Relaxed surfaces of Cd4SbP3 (Pc)

Miller indices refer to the conventional cell with roughly a = 6.0 Å, b = 7.7 Å, c = 8.0 Å, beta = 90.5°. A slab's termination, or an adsorbate's site, needn't be the most stable one. Unless it was free, the lattice is the bulk crystal's, which may come from another functional.

A (100) slab (16 Cd, 12 P and 4 Sb atoms), relaxed in r2SCAN+rVV10 with the first 16 atoms held:
32
Lattice="7.7422 0 0 0 7.9696 0 0 0 24.8574" pbc="T T F"
P 2.482 3.175 10.011
P 5.26 7.16 10.011
Cd 1.134 1.032 10.54
Cd 6.608 5.017 10.54
Cd 4.696 2.907 11.217
Cd 3.046 6.892 11.217
Sb 6.374 0.704 11.691
Sb 1.368 4.689 11.691
P 2.391 0.626 13.166
P 5.352 4.611 13.166
Cd 0.88 2.718 13.732
Cd 6.862 6.703 13.732
Cd 4.689 1.067 14.229
Cd 3.053 5.051 14.229
P 6.217 3.162 14.599
P 1.525 7.147 14.599
P 2.365 0.679 7.011
P 5.377 4.664 7.011
Cd 0.751 2.437 7.842
Cd 6.991 6.421 7.842
Cd 4.473 1.257 8.32
Cd 3.269 5.242 8.32
P 6.178 3.257 8.542
P 1.565 7.242 8.542
P 2.396 3.217 16.122
P 5.346 7.202 16.122
Cd 0.886 1.058 16.433
Cd 6.856 5.043 16.433
Cd 4.718 2.553 16.908
Cd 3.024 6.538 16.908
Sb 6.377 0.64 18.015
Sb 1.365 4.625 18.015

A (010) slab (16 Cd, 12 P and 4 Sb atoms), relaxed in r2SCAN+rVV10:
32
Lattice="5.9763 0 0 0.0645 7.9693 0 0 0 28.1041" pbc="T T F"
Sb 0.799 3.169 7.274
P 3.667 0.692 7.635
Cd 2.712 5.034 7.952
Cd 5.645 7.046 8.032
P 5.208 4.622 8.694
P 2.297 7.404 8.766
Cd 0.461 1.433 9.438
Cd 3.42 2.563 9.369
Cd 0.321 4.958 10.976
Cd 3.374 6.879 11.053
P 5.132 0.797 11.558
P 2.319 3.274 11.628
P 3.766 4.716 12.489
Sb 0.864 7.194 12.644
Cd 5.655 2.895 12.971
Cd 2.849 1.216 13.211
Cd 2.881 5.2 14.893
Cd 5.687 6.88 15.133
Sb 0.832 3.209 15.46
P 3.734 0.731 15.615
P 5.164 4.782 16.546
P 2.351 7.258 16.476
Cd 0.289 0.973 17.128
Cd 3.341 2.895 17.051
Cd 0.493 5.418 18.666
Cd 3.452 6.547 18.735
P 2.265 3.42 19.338
P 5.176 0.637 19.41
Cd 5.613 3.062 20.073
Cd 2.68 1.05 20.152
P 3.699 4.676 20.469
Sb 0.832 7.153 20.83

A (100) slab (16 Cd, 12 P and 4 Sb atoms), relaxed in r2SCAN+rVV10 with the first 16 atoms held:
32
Lattice="7.7422 0 0 0 7.9696 0 0 0 24.9442" pbc="T T F"
P 2.391 0.626 10.345
P 5.352 4.611 10.345
Cd 0.88 2.718 10.912
Cd 6.862 6.703 10.912
Cd 4.689 1.067 11.408
Cd 3.053 5.051 11.408
P 6.217 3.162 11.778
P 1.525 7.147 11.778
P 2.482 3.127 13.166
P 5.26 7.111 13.166
Cd 1.134 0.984 13.696
Cd 6.608 4.969 13.696
Cd 4.696 2.859 14.373
Cd 3.046 6.844 14.373
Sb 6.374 0.655 14.847
Sb 1.368 4.64 14.847
P 2.581 3.119 6.984
P 5.161 7.104 6.984
Cd 1.123 1.349 7.94
Cd 6.62 5.334 7.94
Cd 4.572 2.871 8.468
Cd 3.17 6.856 8.468
Sb 6.3 0.613 8.713
Sb 1.442 4.598 8.713
P 2.334 0.538 16.445
P 5.408 4.523 16.445
Cd 0.625 2.516 16.711
Cd 7.118 6.501 16.711
Cd 4.582 1.398 17.214
Cd 3.161 5.383 17.214
P 6.236 3.125 17.963
P 1.506 7.11 17.963

A (001) slab (16 Cd, 12 P and 4 Sb atoms), relaxed in r2SCAN+rVV10 with the first 14 atoms held:
32
Lattice="5.9763 0 0 0 7.7422 0 0 0 28.6714" pbc="T T F"
Cd 0.268 3.046 11.344
P 3.647 1.525 11.626
P 5.035 5.26 11.602
P 2.203 2.391 13.063
Sb 0.727 6.374 13.129
Cd 5.55 1.134 13.448
Cd 3.262 4.689 13.512
Cd 2.752 0.88 15.159
Cd 0.235 4.696 15.328
P 5.003 2.482 15.586
P 3.615 6.217 15.61
P 2.17 5.352 17.047
Sb 0.695 1.368 17.113
Cd 5.518 6.608 17.432
P 5.116 2.484 7.487
P 3.79 6.152 7.583
Cd 3.192 0.812 7.681
Cd 0.087 4.757 7.845
P 2.314 5.35 9.028
Sb 0.8 1.457 9.083
Cd 3.488 3.141 9.531
Cd 5.395 6.886 9.61
Cd 2.682 6.873 11.131
Cd 3.287 3.048 17.488
Cd 0.482 3.251 19.218
Cd 2.467 6.963 19.152
P 3.539 1.496 19.558
P 5.093 5.303 19.6
Cd 5.781 0.953 20.705
Cd 2.951 4.643 20.81
P 2.153 2.304 21.08
Sb 0.624 6.21 21.452

A (111) slab (24 Cd, 18 P and 6 Sb atoms), relaxed in r2SCAN+rVV10 with the first 16 atoms held:
48
Lattice="9.7804 0 0 3.6912 9.2939 0 0 0 26.2068" pbc="T T F"
Cd 11.499 5.01 11.247
Cd 8.377 2.452 11.294
Cd 5.511 9.284 11.743
P 1.087 2.47 11.766
P 8.688 6.773 12.339
Cd 10.223 8.954 12.417
P 12.691 8.278 12.671
P 5.108 1.796 12.936
P 6.675 3.345 13.148
P 2.712 6.185 13.366
Sb 6.787 7.753 13.674
Cd 5.144 5.394 13.808
Cd 9.702 5.364 14.187
Sb 10.73 2.75 14.268
Cd 0.079 0.083 14.914
Cd 3.635 2.706 14.96
P 4.55 5.005 7.541
Cd 12.15 6.4 7.743
Cd 6.008 6.941 7.917
Cd 5.281 2.579 8.058
P 12.547 9.064 8.095
P 2.944 1.525 8.56
Cd 10.21 2.04 8.553
P 8.717 4.136 8.784
P 10.191 5.72 9.169
Sb 6.958 0.795 9.445
P 6.625 8.803 9.397
Cd 8.965 7.852 9.778
Sb 4.593 5.201 10.168
Cd 3.574 7.898 10.181
Cd 7.345 5.104 10.834
Cd 3.678 2.504 10.872
Cd 4.841 0.101 15.191
Cd 7.958 2.568 15.266
Cd 11.65 6.667 15.931
P 7.296 0.003 16.023
Cd 6.488 6.334 16.285
P 4.907 4.329 16.562
P 8.97 5.818 16.674
P 5.317 8.561 16.774
P 3.15 0.762 17.262
P 8.911 3.767 17.474
Cd 1.571 2.896 17.588
Cd 6.521 2.933 17.926
Cd 8.644 8.094 18.006
Sb 3.096 5.256 18.086
Cd 3.45 8.096 18.366
Sb 7.189 0.295 18.617

A (102) slab (32 Cd, 24 P and 8 Sb atoms), relaxed in r2SCAN+rVV10 with the first 24 atoms held:
64
Lattice="7.7422 0 0 0 14.4194 0 0 0 26.5011" pbc="T T F"
Sb 1.368 6.447 10.985
Sb 6.374 13.656 10.985
P 6.217 3.183 11.346
P 1.525 10.392 11.346
P 5.352 5.181 11.745
P 2.391 12.39 11.745
P 2.482 2.012 12.093
P 5.26 9.222 12.093
Cd 4.696 0.863 12.546
Cd 3.046 8.072 12.546
Cd 3.053 4.546 12.705
Cd 4.689 11.756 12.705
Cd 6.862 5.882 13.796
Cd 0.88 13.091 13.796
Cd 6.608 2.604 13.916
Cd 1.134 9.814 13.916
Sb 1.368 1.466 14.288
Sb 6.374 8.676 14.288
P 1.525 5.412 14.649
P 6.217 12.621 14.649
P 5.352 0.2 15.048
P 2.391 7.41 15.048
P 5.26 4.242 15.396
P 2.482 11.451 15.396
Sb 6.118 4.166 6.845
Sb 1.624 11.376 6.845
Cd 6.848 1.596 7.804
Cd 0.827 5.013 7.759
Cd 0.894 8.806 7.804
Cd 6.915 12.223 7.759
P 1.544 1.046 8.151
P 6.198 8.256 8.151
Cd 4.733 6.069 8.369
Cd 3.009 13.279 8.369
P 2.328 2.973 8.592
P 5.414 10.182 8.592
P 2.338 6.865 8.67
P 5.404 14.074 8.67
Cd 4.753 2.94 9.229
Cd 2.989 10.149 9.229
Cd 1.35 0.13 10.641
Cd 6.392 7.34 10.641
Cd 0.871 3.581 10.66
Cd 6.871 10.791 10.66
Cd 2.901 3.293 15.81
Cd 4.727 6.823 15.814
Cd 4.841 10.503 15.81
Cd 3.015 14.032 15.814
Cd 6.843 0.656 17.176
Cd 0.899 7.866 17.176
Sb 6.314 3.725 17.653
Cd 1.169 4.784 17.707
Sb 1.429 10.935 17.653
Cd 6.573 11.994 17.707
P 1.541 0.471 17.808
P 6.201 7.681 17.808
P 2.322 2.411 18.281
P 5.42 9.62 18.281
Cd 4.619 1.575 18.683
Cd 4.58 5.69 18.704
Cd 3.124 8.785 18.683
Cd 3.162 12.9 18.704
P 2.272 6.474 19.255
P 5.47 13.684 19.255
